Relaxed structures from a DFT study of N on O's site in amorphous InGaZnO4 (cooled at 3 K/ps)

They can include metastable forms and reference structures, such as a clean host or a free molecule. Learned potentials proposed many of the starting structures, and made any amorphous part.

A periodic cell (Ga24In24NO95Zn24, charge +1), relaxed in r2SCAN:
168
Lattice="12.8775 0 0 0 12.8775 0 0 0 12.8775" pbc="T T T"
O 5.387 4.437 0.343
O 5.395 1.487 0.418
O 8.403 8.974 0.542
O 10.703 10.754 0.511
O 9.977 1.121 0.621
O 11.167 7.24 0.656
O 1.247 10.144 0.743
Zn 11.745 0.618 0.895
In 3.367 4.769 0.985
Zn 9.219 12.146 0.984
O 5.932 8.509 1.087
Zn 10.296 8.917 1.146
In 3.392 11.173 1.097
Ga 7.653 7.304 1.178
O 9.71 4.523 1.256
O 0.616 1.341 1.437
In 2.229 8.233 1.428
Zn 12.427 10.75 1.397
O 5.511 11.609 1.429
O 3.608 6.701 1.679
Ga 6.024 0.493 1.824
In 8.804 2.544 1.772
O 1.509 4.242 1.813
In 7.025 10.233 1.761
Ga 10.527 6.037 1.879
O 7.798 0.67 2.191
Zn 6.136 4.709 2.173
O 9.241 7.337 2.429
Ga 0.968 2.706 2.641
O 6.728 6.493 2.6
O 3.579 9.388 2.646
O 8.734 11.053 2.57
O 11.812 12.338 2.636
O 0.792 7.5 2.651
O 2.537 12.011 2.746
O 7.162 3.315 2.843
O 11.59 9.465 2.777
Zn 0.714 5.61 2.94
In 5.003 7.753 2.902
Zn 0.836 12.746 2.938
O 4.295 4.265 3.066
O 11.663 5.445 3.171
O 5.16 1.034 3.343
Ga 4.205 2.526 3.615
O 2.392 2.112 3.718
O 9.84 2.592 3.72
Ga 12.853 8.618 3.795
O 6.628 9.087 3.763
In 10.498 10.925 3.756
O 12.461 2.737 3.889
Zn 8.096 12.673 3.871
Zn 11.184 1.125 4.116
Ga 10.957 4.087 4.198
In 8.373 7.918 4.183
In 2.944 10.721 4.27
Zn 3.548 5.28 4.646
O 1.673 5.523 4.649
O 1.088 9.872 4.621
O 6.533 11.8 4.622
In 7.939 3.351 4.715
O 9.286 4.975 4.688
O 9.843 12.642 4.734
O 0.675 0.205 4.859
O 4.737 6.901 4.854
O 9.435 9.54 4.989
Ga 6.182 10.152 5.247
Ga 2.246 1.139 5.332
In 5.587 0.537 5.51
O 4.436 2.332 5.489
O 12.493 7.852 5.462
O 3.436 12.583 5.51
O 7.626 1.441 5.559
O 4.345 9.964 5.677
Ga 1.013 6.687 5.837
Zn 12.784 2.701 5.98
O 11.676 4.274 5.952
O 6.539 4.474 5.968
O 7.78 7.06 5.998
Ga 6.035 6.253 6.06
O 11.779 10.643 6.192
O 11.313 1.322 6.331
Zn 9.304 5.824 6.303
Zn 3.934 8.174 6.435
Ga 0.513 9.43 6.433
O 3.91 4.904 6.646
O 2.044 8.046 6.634
Ga 10.011 10.187 6.621
In 12.61 12.558 6.627
In 9.308 0.808 6.657
Ga 5.098 3.524 6.739
O 1.509 2.05 6.755
O 6.97 9.843 6.893
O 1.427 11.022 7.171
O 5.466 7.392 7.421
In 3.467 11.599 7.407
O 5.535 12.443 7.448
O 0.676 5.808 7.46
O 9.434 11.752 7.493
Ga 11.883 5.042 7.589
Zn 7.8 8.271 7.668
O 9.696 8.883 7.844
O 5.79 2.277 7.879
O 10.23 5.909 7.901
Zn 2.538 5.057 7.978
O 8.896 2.569 8.094
Ga 6.203 10.863 8.221
O 0.067 8.911 8.315
O 0.156 0.236 8.664
Zn 1.243 7.418 8.72
O 3.131 0.274 8.787
Zn 1.737 1.634 8.755
O 4.504 10.272 8.757
Ga 7.225 2.947 8.913
O 11.891 3.738 8.878
O 6.329 4.588 8.945
O 3.032 6.671 9.146
In 0.607 11.02 9.116
In 5.122 0.819 9.255
Ga 10.155 3.256 9.274
O 2.306 3.616 9.252
In 5.149 6.849 9.36
O 7.67 7.291 9.381
In 11.091 8.913 9.423
Ga 9.246 11.435 9.351
O 7.376 11.513 9.424
Ga 9.21 6.236 9.461
O 11.492 11.037 9.579
O 9.807 0.123 10.098
O 9.084 4.55 10.139
N 5.432 4.825 10.119
O 0.593 6.221 10.242
In 11.818 0.771 10.342
O 6.953 1.843 10.36
Ga 3.747 3.822 10.457
O 1.926 10.396 10.496
In 0.487 4.079 10.606
O 10.268 7.282 10.55
O 9.456 9.982 10.551
Zn 3.827 10.776 10.559
O 0.699 1.987 10.822
O 4.253 2.108 10.862
O 10.474 2.418 10.893
O 5.041 12.308 10.925
Zn 2.572 6.556 11.106
O 6.405 9.445 11.211
In 8.262 8.434 11.284
O 12.312 9.056 11.332
Zn 6.779 11.355 11.303
O 4.678 7.137 11.436
In 8.695 1.14 11.554
Zn 11.17 10.852 11.56
O 2.728 4.665 11.799
Zn 6.093 5.65 11.847
In 12.179 6.897 11.777
O 11.876 4.794 11.932
Ga 1.182 9.454 11.866
Ga 4.298 0.706 12.076
In 9.898 4.156 12.116
O 12.405 12.594 12.076
Zn 6.232 2.876 12.184
Ga 5.143 8.688 12.299
Zn 1.193 0.853 12.371
O 7.702 6.568 12.357
O 1.592 7.688 12.361
O 3.723 9.828 12.386
O 7.903 12.304 12.448
O 8.139 2.94 12.599
O 2.816 12.801 12.708

A periodic cell (Ga24In24NO95Zn24, charge +1), relaxed in HSE06:
168
Lattice="12.8775 0 0 0 12.8775 0 0 0 12.8775" pbc="T T T"
O 5.382 4.436 0.343
O 5.399 1.475 0.418
O 8.393 8.971 0.549
O 10.7 10.743 0.508
O 9.979 1.118 0.627
O 11.151 7.222 0.652
O 1.251 10.135 0.743
Zn 11.748 0.608 0.898
In 3.37 4.776 0.995
Zn 9.213 12.143 0.967
O 5.917 8.526 1.077
Zn 10.29 8.905 1.134
In 3.392 11.175 1.091
O 9.709 4.513 1.236
Ga 7.636 7.311 1.173
O 0.618 1.351 1.446
In 2.219 8.228 1.436
Zn 12.425 10.731 1.393
O 5.506 11.606 1.445
O 3.595 6.7 1.686
In 7.015 10.232 1.742
Ga 6.023 0.489 1.825
In 8.809 2.537 1.77
O 1.523 4.247 1.833
Ga 10.507 6.026 1.878
O 7.792 0.676 2.193
Zn 6.13 4.699 2.176
O 9.218 7.321 2.444
Ga 0.975 2.712 2.646
O 6.694 6.496 2.562
O 3.572 9.374 2.638
O 8.717 11.05 2.555
O 11.828 12.323 2.622
O 0.78 7.516 2.654
O 2.531 11.981 2.743
O 7.187 3.326 2.84
O 11.584 9.466 2.788
Zn 0.701 5.621 2.949
In 4.999 7.754 2.886
Zn 0.847 12.763 2.943
O 4.29 4.248 3.069
O 11.646 5.426 3.159
O 5.164 1.036 3.342
Ga 4.199 2.515 3.623
O 2.391 2.098 3.729
O 9.849 2.584 3.703
In 10.486 10.942 3.712
Ga 12.852 8.632 3.806
O 6.635 9.097 3.754
O 12.469 2.733 3.888
Zn 8.093 12.666 3.862
Zn 11.182 1.124 4.124
Ga 10.958 4.075 4.202
In 8.396 7.989 4.179
In 2.945 10.705 4.261
Zn 3.548 5.284 4.65
O 1.097 9.87 4.633
O 6.542 11.806 4.645
In 7.941 3.341 4.708
O 9.295 4.927 4.722
O 1.675 5.555 4.65
O 9.843 12.631 4.724
O 4.749 6.904 4.842
O 0.667 0.198 4.869
O 9.467 9.577 4.988
Ga 6.174 10.155 5.239
Ga 2.238 1.121 5.335
In 5.589 0.536 5.504
O 4.463 2.326 5.487
O 12.499 7.865 5.467
O 3.434 12.576 5.511
O 7.634 1.454 5.573
O 4.346 9.956 5.646
Ga 1.011 6.7 5.847
O 11.695 4.27 5.947
Zn 12.782 2.687 5.969
O 6.541 4.492 5.958
Ga 6.055 6.274 6.037
O 7.791 7.09 5.966
O 11.812 10.658 6.236
O 11.308 1.306 6.328
Zn 9.28 5.834 6.302
Zn 3.938 8.174 6.418
Ga 0.528 9.436 6.445
In 9.31 0.806 6.645
O 3.895 4.879 6.643
O 2.046 8.05 6.637
Ga 10.045 10.219 6.62
In 12.621 12.567 6.644
Ga 5.111 3.531 6.724
O 1.498 2.021 6.759
O 6.943 9.839 6.891
O 1.438 11.026 7.195
O 5.459 7.365 7.421
In 3.459 11.63 7.412
O 5.53 12.47 7.446
O 0.664 5.812 7.459
O 9.449 11.773 7.499
Ga 11.873 5.04 7.578
Zn 7.826 8.293 7.668
O 9.714 8.91 7.83
O 5.781 2.305 7.897
O 10.223 5.898 7.894
Zn 2.526 5.042 7.977
O 8.898 2.551 8.117
Ga 6.195 10.885 8.205
O 0.069 8.905 8.323
O 0.139 0.218 8.681
Zn 1.224 7.4 8.729
O 4.495 10.31 8.741
O 3.135 0.296 8.783
Zn 1.724 1.633 8.768
Ga 7.228 2.932 8.928
O 11.887 3.746 8.873
O 6.367 4.579 9.002
O 3.012 6.656 9.149
In 0.591 11 9.115
In 5.108 0.842 9.25
Ga 10.158 3.257 9.275
O 2.3 3.622 9.275
In 5.105 6.825 9.343
O 7.713 7.304 9.373
In 11.089 8.904 9.418
Ga 9.256 11.424 9.353
O 7.389 11.498 9.402
Ga 9.229 6.234 9.467
O 11.486 11.007 9.573
N 5.436 4.834 10.106
O 9.832 0.067 10.174
O 9.122 4.555 10.157
O 0.592 6.21 10.268
In 11.824 0.763 10.362
O 6.96 1.823 10.363
Ga 3.754 3.829 10.466
O 10.306 7.274 10.533
O 9.452 9.956 10.543
O 1.904 10.412 10.505
Zn 3.808 10.796 10.547
In 0.472 4.074 10.596
O 0.688 1.992 10.824
O 4.261 2.117 10.863
O 10.475 2.397 10.877
O 5.034 12.327 10.902
Zn 2.559 6.545 11.117
O 6.411 9.462 11.219
In 8.24 8.438 11.276
O 12.315 9.043 11.338
Zn 6.772 11.376 11.274
O 4.679 7.165 11.408
In 8.691 1.127 11.557
Zn 11.154 10.839 11.552
O 2.758 4.67 11.816
In 12.158 6.888 11.773
O 11.881 4.782 11.928
Zn 6.063 5.673 11.851
Ga 1.178 9.452 11.87
Ga 4.306 0.712 12.068
In 9.923 4.118 12.116
O 12.415 12.596 12.083
Zn 6.242 2.872 12.211
O 7.677 6.6 12.346
Ga 5.139 8.706 12.285
Zn 1.198 0.854 12.38
O 1.609 7.701 12.368
O 3.736 9.86 12.374
O 7.885 12.307 12.449
O 8.156 2.921 12.594
O 2.832 12.815 12.717

A periodic cell (Ga24In24NO95Zn24, net moment 1 μB), relaxed in r2SCAN:
168
Lattice="12.8775 0 0 0 12.8775 0 0 0 12.8775" pbc="T T T"
O 5.413 1.467 0.442
O 5.304 4.411 0.384
O 10.68 10.741 0.483
O 9.993 1.122 0.623
O 11.118 7.212 0.642
O 8.4 8.926 0.572
O 1.245 10.136 0.719
Zn 11.755 0.618 0.903
Zn 9.207 12.153 0.94
In 3.292 4.761 1.021
O 5.909 8.5 1.077
In 3.414 11.148 1.098
Ga 7.636 7.273 1.217
Zn 10.289 8.909 1.155
O 9.7 4.49 1.265
Zn 12.42 10.767 1.333
O 0.633 1.331 1.448
In 2.201 8.222 1.427
O 5.531 11.584 1.468
O 3.573 6.688 1.696
Ga 6.044 0.472 1.832
In 8.803 2.515 1.764
O 1.443 4.235 1.844
In 7.042 10.193 1.775
Ga 10.501 6.012 1.883
O 7.811 0.65 2.216
Zn 6.078 4.685 2.199
O 9.216 7.284 2.471
O 8.763 11.043 2.541
O 6.673 6.458 2.594
O 0.736 7.486 2.614
O 3.558 9.389 2.619
O 11.842 12.314 2.617
Ga 0.937 2.691 2.672
O 11.586 9.459 2.748
O 2.573 12.017 2.742
O 7.134 3.278 2.785
In 4.99 7.763 2.884
Zn 0.856 12.727 2.94
Zn 0.628 5.602 2.954
O 4.241 4.243 3.074
O 11.585 5.443 3.225
O 5.171 1.038 3.351
Ga 4.183 2.509 3.624
O 2.378 2.096 3.731
O 9.818 2.607 3.727
In 10.532 10.941 3.734
Ga 12.846 8.619 3.779
O 6.685 9.047 3.759
O 12.445 2.722 3.917
Zn 8.117 12.593 3.85
Zn 11.17 1.157 4.142
Ga 10.885 4.114 4.301
In 8.467 7.891 4.263
In 2.95 10.725 4.279
Zn 3.492 5.319 4.61
O 1.614 5.54 4.633
O 1.092 9.867 4.602
O 6.549 11.765 4.609
In 7.879 3.324 4.667
O 9.844 12.649 4.721
O 4.659 6.943 4.813
O 0.745 0.139 4.862
O 9.223 4.912 4.879
O 9.471 9.579 4.987
Ga 6.191 10.109 5.229
Ga 2.273 1.126 5.349
O 12.482 7.871 5.447
In 5.607 0.51 5.466
O 4.369 2.26 5.52
O 3.466 12.558 5.532
O 7.588 1.478 5.631
O 6.306 4.505 5.637
O 4.364 9.935 5.623
Ga 0.977 6.685 5.849
Zn 12.803 2.716 6.01
O 11.719 4.273 5.982
Ga 6.011 6.302 5.959
O 7.733 7.081 6.005
O 11.812 10.659 6.214
O 11.356 1.298 6.296
Zn 3.9 8.189 6.418
Ga 0.521 9.43 6.419
Ga 5.004 3.584 6.623
O 3.767 4.908 6.594
Zn 8.874 5.459 6.631
O 2.017 8.053 6.636
Ga 10.034 10.226 6.622
In 12.674 12.576 6.648
In 9.335 0.829 6.654
O 1.476 1.958 6.793
O 6.938 9.884 6.904
O 1.46 11.021 7.201
O 5.411 7.363 7.368
O 0.658 5.819 7.47
In 3.462 11.746 7.488
O 9.459 11.787 7.491
O 5.612 12.622 7.48
Ga 11.826 5.106 7.606
Zn 7.749 8.285 7.677
O 9.609 8.962 7.849
O 10.257 6.01 7.913
Zn 2.5 5.055 8.007
O 9.083 2.452 8.096
O 5.744 2.781 8.066
O 7.699 4.978 8.151
Ga 6.228 10.981 8.203
O 0.032 8.866 8.3
O 0.172 0.171 8.723
Zn 1.246 7.401 8.725
O 4.52 10.406 8.74
O 3.252 0.47 8.805
Zn 1.716 1.643 8.826
Ga 7.439 3.246 8.774
O 11.961 3.762 8.883
In 0.539 10.914 9.104
O 3.055 6.655 9.156
In 5.269 1.039 9.251
Ga 10.266 3.201 9.302
O 2.284 3.623 9.296
Ga 8.964 6.059 9.339
In 5.245 6.738 9.301
Ga 9.303 11.378 9.341
O 7.533 7.354 9.431
In 11.011 8.773 9.384
O 7.434 11.534 9.417
O 11.421 10.921 9.518
O 7.081 2.018 10.18
O 9.164 4.442 10.217
O 0.563 6.236 10.248
N 5.287 4.832 10.278
O 9.876 12.862 10.254
In 11.86 0.713 10.413
Ga 3.669 3.829 10.546
O 10.114 7.177 10.499
O 1.915 10.402 10.485
In 0.493 4.082 10.639
O 9.433 9.92 10.574
Zn 3.832 10.85 10.557
O 0.736 1.966 10.846
O 10.546 2.352 10.922
O 5.102 12.38 10.862
O 4.372 2.189 10.966
Zn 2.58 6.572 11.093
O 6.446 9.466 11.244
In 8.257 8.354 11.288
O 12.288 9.007 11.305
Zn 6.81 11.357 11.282
O 4.695 7.139 11.398
In 8.67 1.161 11.482
Zn 11.085 10.774 11.517
In 12.067 6.862 11.724
Ga 1.162 9.438 11.844
O 2.602 4.666 11.851
O 11.896 4.762 11.982
Zn 6.011 5.669 11.95
Ga 4.345 0.691 12.07
In 9.923 4.098 12.143
O 12.467 12.539 12.132
Zn 6.197 2.898 12.198
O 1.637 7.707 12.347
Ga 5.155 8.699 12.268
O 3.765 9.873 12.341
Zn 1.229 0.825 12.4
O 7.657 6.524 12.405
O 7.851 12.376 12.453
O 8.11 2.905 12.597
O 2.862 12.774 12.685

A periodic cell (Ga24In24NO95Zn24, net moment 1 μB), relaxed in HSE06:
168
Lattice="12.8775 0 0 0 12.8775 0 0 0 12.8775" pbc="T T T"
O 5.292 4.463 0.432
O 5.351 1.45 0.509
O 10.668 10.736 0.474
O 9.991 1.142 0.626
O 11.096 7.182 0.63
O 8.394 8.922 0.583
O 1.24 10.134 0.713
Zn 11.754 0.638 0.914
Zn 9.193 12.174 0.908
In 3.279 4.786 1.048
O 5.897 8.513 1.071
Zn 10.294 8.893 1.138
In 3.407 11.156 1.091
O 9.681 4.468 1.22
Ga 7.624 7.282 1.218
Zn 12.412 10.776 1.307
In 2.187 8.227 1.438
O 0.638 1.351 1.462
O 5.524 11.574 1.503
O 3.552 6.695 1.734
In 8.798 2.508 1.754
In 7.036 10.19 1.758
Ga 6.025 0.453 1.87
O 1.447 4.25 1.872
Ga 10.47 5.985 1.867
O 7.792 0.667 2.218
Zn 6.059 4.712 2.265
O 9.2 7.26 2.481
O 8.739 11.065 2.514
O 6.653 6.491 2.592
O 0.717 7.512 2.617
O 3.546 9.39 2.607
O 11.848 12.319 2.609
Ga 0.943 2.704 2.684
O 11.585 9.473 2.746
O 2.571 12.001 2.737
O 7.159 3.306 2.777
In 4.979 7.785 2.879
Zn 0.865 12.749 2.947
Zn 0.605 5.627 2.966
O 4.229 4.232 3.096
O 11.562 5.405 3.193
O 5.183 1.05 3.389
Ga 4.172 2.504 3.65
O 2.374 2.088 3.746
O 9.825 2.591 3.705
O 6.7 9.07 3.747
In 10.503 10.954 3.673
Ga 12.844 8.647 3.789
Zn 8.108 12.601 3.844
O 12.451 2.713 3.921
Zn 11.171 1.143 4.132
Ga 10.89 4.091 4.3
In 8.474 7.939 4.251
In 2.949 10.726 4.273
Zn 3.481 5.335 4.618
O 1.609 5.581 4.632
O 1.103 9.874 4.616
O 6.557 11.784 4.64
In 7.885 3.308 4.658
O 9.84 12.631 4.709
O 4.673 6.946 4.801
O 0.755 0.123 4.872
O 9.233 4.857 4.896
O 9.507 9.597 4.973
Ga 6.186 10.121 5.218
Ga 2.273 1.112 5.359
In 5.612 0.52 5.489
O 4.369 2.257 5.536
O 12.491 7.891 5.451
O 7.601 1.485 5.639
O 6.309 4.51 5.629
O 4.368 9.914 5.569
O 3.468 12.552 5.553
Ga 6.029 6.311 5.937
Ga 0.979 6.707 5.863
Zn 12.794 2.693 6.004
O 11.738 4.27 5.975
O 7.748 7.089 5.972
O 11.364 1.266 6.275
O 11.849 10.668 6.271
Zn 3.909 8.19 6.4
Ga 0.54 9.437 6.434
In 9.351 0.815 6.63
Ga 5.004 3.597 6.616
O 3.748 4.895 6.591
Zn 8.892 5.473 6.62
O 2.024 8.066 6.637
Ga 10.069 10.243 6.611
In 12.698 12.579 6.663
O 1.458 1.917 6.805
O 6.907 9.875 6.9
O 1.475 11.033 7.234
O 5.408 7.335 7.361
O 0.66 5.829 7.474
In 3.449 11.797 7.519
O 9.475 11.795 7.49
O 5.608 12.635 7.487
Ga 11.834 5.105 7.593
Zn 7.768 8.293 7.665
O 9.623 8.976 7.825
O 10.272 6.012 7.907
O 9.142 2.452 8.04
O 5.747 2.793 8.049
Zn 2.508 5.056 8.025
O 7.738 4.946 8.141
Ga 6.215 10.989 8.19
O 0.036 8.854 8.311
O 0.152 0.151 8.748
Ga 7.474 3.197 8.693
Zn 1.237 7.388 8.746
O 4.504 10.442 8.732
O 3.276 0.512 8.831
Zn 1.706 1.642 8.847
O 11.972 3.771 8.876
In 0.522 10.893 9.107
O 3.049 6.657 9.166
In 5.299 1.059 9.251
Ga 10.281 3.204 9.278
O 2.296 3.627 9.327
Ga 8.968 6.037 9.325
In 5.23 6.748 9.294
Ga 9.309 11.356 9.331
O 7.546 7.337 9.411
In 11.004 8.758 9.366
O 7.445 11.503 9.394
O 11.415 10.88 9.51
O 7.164 1.915 10.031
O 9.201 4.435 10.212
N 5.265 4.867 10.277
O 0.567 6.225 10.287
In 11.863 0.696 10.441
O 9.906 12.764 10.352
O 10.12 7.167 10.477
O 1.886 10.412 10.499
Ga 3.68 3.827 10.572
In 0.49 4.08 10.635
O 9.419 9.879 10.551
Zn 3.808 10.875 10.555
O 0.725 1.974 10.847
O 10.521 2.311 10.876
O 5.107 12.399 10.852
O 4.466 2.226 11.006
Zn 2.585 6.563 11.109
In 8.243 8.335 11.277
O 12.277 8.972 11.31
O 6.463 9.462 11.25
Zn 6.807 11.356 11.254
In 8.631 1.139 11.428
O 4.702 7.171 11.378
Zn 11.027 10.759 11.5
In 12.006 6.832 11.698
Ga 1.141 9.426 11.846
O 2.626 4.661 11.88
O 11.878 4.733 11.957
Zn 5.99 5.695 11.958
Ga 4.36 0.696 12.065
In 9.927 4.034 12.123
O 12.478 12.561 12.161
Ga 5.154 8.72 12.26
O 3.797 9.923 12.332
Zn 1.233 0.832 12.416
Zn 6.157 2.922 12.397
O 7.643 6.545 12.406
O 1.696 7.735 12.354
O 7.819 12.39 12.443
O 8.081 2.863 12.564
O 2.874 12.786 12.674

A periodic cell (Ga24In24NO95Zn24, charge -1), relaxed in r2SCAN:
168
Lattice="12.8775 0 0 0 12.8775 0 0 0 12.8775" pbc="T T T"
O 5.407 1.489 0.432
O 5.334 4.423 0.392
O 10.7 10.776 0.501
O 10.024 1.146 0.63
O 8.412 8.946 0.598
O 11.133 7.236 0.652
O 1.252 10.154 0.735
Zn 11.777 0.611 0.887
In 3.318 4.777 1.002
Zn 9.196 12.203 0.951
O 5.916 8.519 1.101
Zn 10.302 8.935 1.149
In 3.434 11.169 1.099
Ga 7.64 7.288 1.224
O 9.734 4.51 1.253
O 0.652 1.337 1.422
In 2.214 8.237 1.443
Zn 12.432 10.774 1.369
O 5.555 11.597 1.444
O 3.573 6.693 1.729
Ga 6.073 0.483 1.802
In 8.837 2.539 1.765
O 1.462 4.254 1.828
In 7.047 10.2 1.827
Ga 10.513 6.031 1.888
O 7.834 0.67 2.21
Zn 6.105 4.689 2.198
O 9.224 7.288 2.486
O 8.762 11.079 2.543
Ga 0.955 2.704 2.644
O 6.688 6.464 2.603
O 0.73 7.499 2.609
O 3.575 9.395 2.636
O 11.863 12.341 2.642
O 2.593 12.018 2.743
O 7.168 3.295 2.797
O 11.594 9.475 2.765
Zn 0.63 5.609 2.945
In 5.003 7.761 2.903
Zn 0.888 12.764 2.938
O 4.258 4.246 3.064
O 11.587 5.453 3.238
O 5.197 1.039 3.326
Ga 4.199 2.503 3.582
O 2.395 2.089 3.692
O 9.844 2.607 3.726
In 10.509 10.947 3.732
Ga 12.85 8.621 3.794
O 6.698 9.031 3.782
O 12.474 2.728 3.893
Zn 8.11 12.682 3.9
Zn 11.19 1.146 4.115
Ga 10.897 4.114 4.315
In 8.477 7.857 4.292
In 2.955 10.732 4.289
Zn 3.497 5.33 4.584
O 1.62 5.555 4.619
O 1.112 9.85 4.618
O 6.535 11.739 4.567
In 7.888 3.291 4.692
O 9.855 12.643 4.734
O 4.678 6.937 4.83
O 0.845 0.113 4.866
O 9.227 4.882 4.918
O 9.483 9.561 4.995
Ga 6.195 10.101 5.243
Ga 2.339 1.152 5.349
In 5.615 0.488 5.455
O 7.616 1.386 5.527
O 4.349 2.234 5.483
O 12.488 7.866 5.458
O 3.506 12.548 5.528
O 4.364 9.925 5.648
O 6.299 4.475 5.652
Ga 0.973 6.667 5.86
Zn 12.842 2.712 5.985
O 11.769 4.283 5.971
Ga 6.016 6.277 5.997
O 7.738 7.052 6.026
O 11.436 1.274 6.211
O 11.835 10.648 6.221
Zn 3.911 8.168 6.445
Ga 0.533 9.416 6.438
Ga 4.957 3.561 6.598
O 3.746 4.907 6.56
O 2.023 8.033 6.649
Ga 10.051 10.229 6.625
In 12.72 12.56 6.619
In 9.395 0.86 6.676
Zn 8.823 5.332 6.689
O 1.536 2.001 6.78
O 6.952 9.876 6.912
O 1.482 11.005 7.204
O 5.409 7.338 7.399
O 0.651 5.818 7.485
In 3.489 11.707 7.474
O 9.475 11.788 7.488
O 5.623 12.602 7.476
Ga 11.814 5.089 7.615
Zn 7.776 8.272 7.676
O 9.189 2.492 7.928
O 10.232 5.985 7.907
O 9.633 8.971 7.864
Zn 2.511 5.061 8
O 5.621 2.76 8.063
O 7.635 5.05 8.199
Ga 6.249 10.973 8.216
O 0.055 8.877 8.32
O 0.183 0.192 8.696
Zn 1.268 7.401 8.731
O 3.239 0.418 8.793
Zn 1.761 1.665 8.82
O 4.545 10.393 8.756
O 11.916 3.794 8.928
In 0.558 10.949 9.111
In 5.251 1.025 9.243
Ga 10.153 3.226 9.242
Ga 6.821 3.706 9.206
O 3.083 6.641 9.162
O 2.327 3.651 9.305
In 5.274 6.699 9.346
Ga 9.317 11.391 9.339
Ga 8.978 6.102 9.353
In 11.034 8.805 9.407
O 7.447 11.541 9.428
O 7.563 7.411 9.458
O 11.44 10.944 9.519
O 9.875 0.008 10.24
O 9.126 4.49 10.244
N 5.49 4.734 10.204
O 6.987 2.097 10.262
O 0.591 6.264 10.262
In 11.848 0.776 10.363
Ga 3.778 3.889 10.518
O 10.15 7.201 10.508
O 1.927 10.418 10.495
In 0.511 4.106 10.604
O 9.457 9.952 10.598
Zn 3.844 10.859 10.563
O 0.735 1.986 10.817
O 4.263 2.164 10.921
O 10.505 2.387 10.882
O 5.104 12.389 10.871
Zn 2.617 6.599 11.108
In 8.269 8.39 11.307
O 12.301 9.034 11.327
O 6.463 9.507 11.286
Zn 6.82 11.393 11.302
In 8.662 1.212 11.443
O 4.694 7.179 11.416
Zn 11.114 10.838 11.529
In 12.092 6.879 11.736
O 2.68 4.699 11.831
Zn 6.012 5.669 11.913
Ga 1.175 9.456 11.858
O 11.94 4.777 11.993
Ga 4.332 0.72 12.058
In 9.96 4.117 12.127
O 12.457 12.569 12.078
Zn 6.232 2.911 12.215
Ga 5.167 8.721 12.286
Zn 1.233 0.835 12.357
O 7.648 6.562 12.407
O 1.649 7.725 12.362
O 3.767 9.89 12.354
O 7.86 12.441 12.444
O 8.146 2.929 12.617
O 2.86 12.786 12.687
